Relaxed surfaces of FeSb (P63/mmc)

Miller indices refer to the conventional cell with roughly a = 4.0 Å, c = 5.2 Å. A slab's termination, or an adsorbate's site, needn't be the most stable one. Unless it was free, the lattice is the bulk crystal's, which may come from another functional.

A (11-22) slab (24 Fe and 24 Sb atoms), relaxed in RPBE:
48
Lattice="7.0921 0 0 0 13.0537 0 0 0 23.7873" pbc="T T F"
Sb 6.024 2.7 7.696
Sb 6.024 9.227 7.696
Sb 4.687 6.063 7.758
Sb 4.687 12.589 7.758
Fe 3.543 1.78 8.727
Fe 3.543 8.306 8.727
Fe 6.829 5.031 8.856
Fe 6.829 11.558 8.856
Sb 2.059 4.047 9.285
Sb 2.059 10.574 9.285
Sb 1.021 0.792 9.406
Fe 4.554 3.922 9.402
Sb 1.021 7.319 9.406
Fe 4.554 10.449 9.402
Fe 3.481 6.283 10.186
Fe 3.481 12.81 10.186
Fe 6.916 3 10.276
Fe 6.916 9.527 10.276
Sb 4.623 1.953 11.195
Sb 4.623 8.48 11.195
Sb 5.811 5.335 11.288
Sb 5.811 11.862 11.288
Fe 3.432 4.28 11.833
Fe 3.432 10.807 11.833
Fe 6.978 1.044 11.955
Fe 6.978 7.571 11.955
Sb 2.265 6.516 12.499
Sb 2.265 13.043 12.499
Sb 1.077 3.372 12.592
Sb 1.077 9.898 12.592
Fe 3.37 2.324 13.512
Fe 3.37 8.851 13.512
Fe 7.027 5.568 13.601
Fe 7.027 12.095 13.601
Fe 1.008 1.403 14.385
Sb 4.567 4.532 14.382
Fe 1.008 7.93 14.385
Sb 4.567 11.059 14.382
Sb 5.605 1.277 14.502
Sb 5.605 7.804 14.502
Fe 3.283 0.294 14.931
Fe 3.283 6.821 14.931
Fe 7.089 3.545 15.06
Fe 7.089 10.072 15.06
Sb 1.141 5.789 16.029
Sb 1.141 12.316 16.029
Sb 2.478 2.624 16.091
Sb 2.478 9.151 16.091

A (11-22) slab with H added as an adsorbate (24 Fe, 1 H and 24 Sb atoms, net moment 1.4 μB), relaxed in RPBE with the first 30 atoms held:
49
Lattice="7.0921 0 0 0 13.0537 0 0 0 23.7873" pbc="T T F"
Sb 6.024 2.7 6.446
Sb 6.024 9.227 6.446
Sb 4.687 6.063 6.508
Sb 4.687 12.589 6.508
Fe 3.543 1.78 7.477
Fe 3.543 8.306 7.477
Fe 6.829 5.031 7.606
Fe 6.829 11.558 7.606
Sb 2.059 4.047 8.035
Sb 2.059 10.574 8.035
Sb 1.021 0.792 8.156
Fe 4.554 3.922 8.152
Sb 1.021 7.319 8.156
Fe 4.554 10.449 8.152
Fe 3.481 6.283 8.936
Fe 3.481 12.81 8.936
Fe 6.916 3 9.026
Fe 6.916 9.527 9.026
Sb 4.623 1.953 9.945
Sb 4.623 8.48 9.945
Sb 5.811 5.335 10.038
Sb 5.811 11.862 10.038
Fe 3.432 4.28 10.583
Fe 3.432 10.807 10.583
Fe 6.978 1.044 10.705
Fe 6.978 7.571 10.705
Sb 2.265 6.516 11.249
Sb 2.265 13.043 11.249
Sb 1.077 3.372 11.342
Sb 1.077 9.898 11.342
Fe 3.375 8.866 12.249
Fe 3.366 2.324 12.255
Fe 7.012 5.575 12.353
Fe 7.026 12.095 12.354
Fe 1.003 1.403 13.145
Sb 4.538 4.569 13.104
Fe 1.008 7.93 13.131
Sb 4.564 11.069 13.135
Sb 5.601 1.286 13.245
Sb 5.592 7.779 13.208
Fe 3.283 0.3 13.683
Fe 3.296 6.836 13.695
Fe 7.078 3.56 13.811
Fe 7.082 10.061 13.814
Sb 2.485 2.625 14.835
Sb 1.179 5.809 14.756
Sb 2.514 9.101 14.842
Sb 1.142 12.315 14.768
H 3.898 6.434 15.045

A (11-22) slab with CO added as an adsorbate (1 C, 24 Fe, 1 O and 24 Sb atoms, net moment 1.1 μB), relaxed in RPBE with the first 30 atoms held:
50
Lattice="7.0921 0 0 0 13.0537 0 0 0 23.7873" pbc="T T F"
Sb 6.024 2.7 6.446
Sb 6.024 9.227 6.446
Sb 4.687 6.063 6.508
Sb 4.687 12.589 6.508
Fe 3.543 1.78 7.477
Fe 3.543 8.306 7.477
Fe 6.829 5.031 7.606
Fe 6.829 11.558 7.606
Sb 2.059 4.047 8.035
Sb 2.059 10.574 8.035
Sb 1.021 0.792 8.156
Fe 4.554 3.922 8.152
Sb 1.021 7.319 8.156
Fe 4.554 10.449 8.152
Fe 3.481 6.283 8.936
Fe 3.481 12.81 8.936
Fe 6.916 3 9.026
Fe 6.916 9.527 9.026
Sb 4.623 1.953 9.945
Sb 4.623 8.48 9.945
Sb 5.811 5.335 10.038
Sb 5.811 11.862 10.038
Fe 3.432 4.28 10.583
Fe 3.432 10.807 10.583
Fe 6.978 1.044 10.705
Fe 6.978 7.571 10.705
Sb 2.265 6.516 11.249
Sb 2.265 13.043 11.249
Sb 1.077 3.372 11.342
Sb 1.077 9.898 11.342
Fe 3.381 2.341 12.267
Fe 3.375 8.86 12.261
Fe 7.028 5.589 12.355
Fe 7.022 12.088 12.358
Fe 1.03 1.372 13.104
Sb 4.595 4.548 13.1
Fe 1.021 7.943 13.116
Sb 4.562 11.072 13.138
Sb 5.612 1.291 13.163
Sb 5.615 7.824 13.252
Fe 3.3 0.319 13.682
Fe 3.307 6.821 13.66
Fe 7.091 10.073 13.814
Fe 7.026 3.499 13.904
Sb 2.449 2.701 14.788
Sb 1.152 5.817 14.773
Sb 2.48 9.142 14.837
Sb 1.172 12.302 14.761
C 6.389 3.31 15.558
O 5.995 3.172 16.648
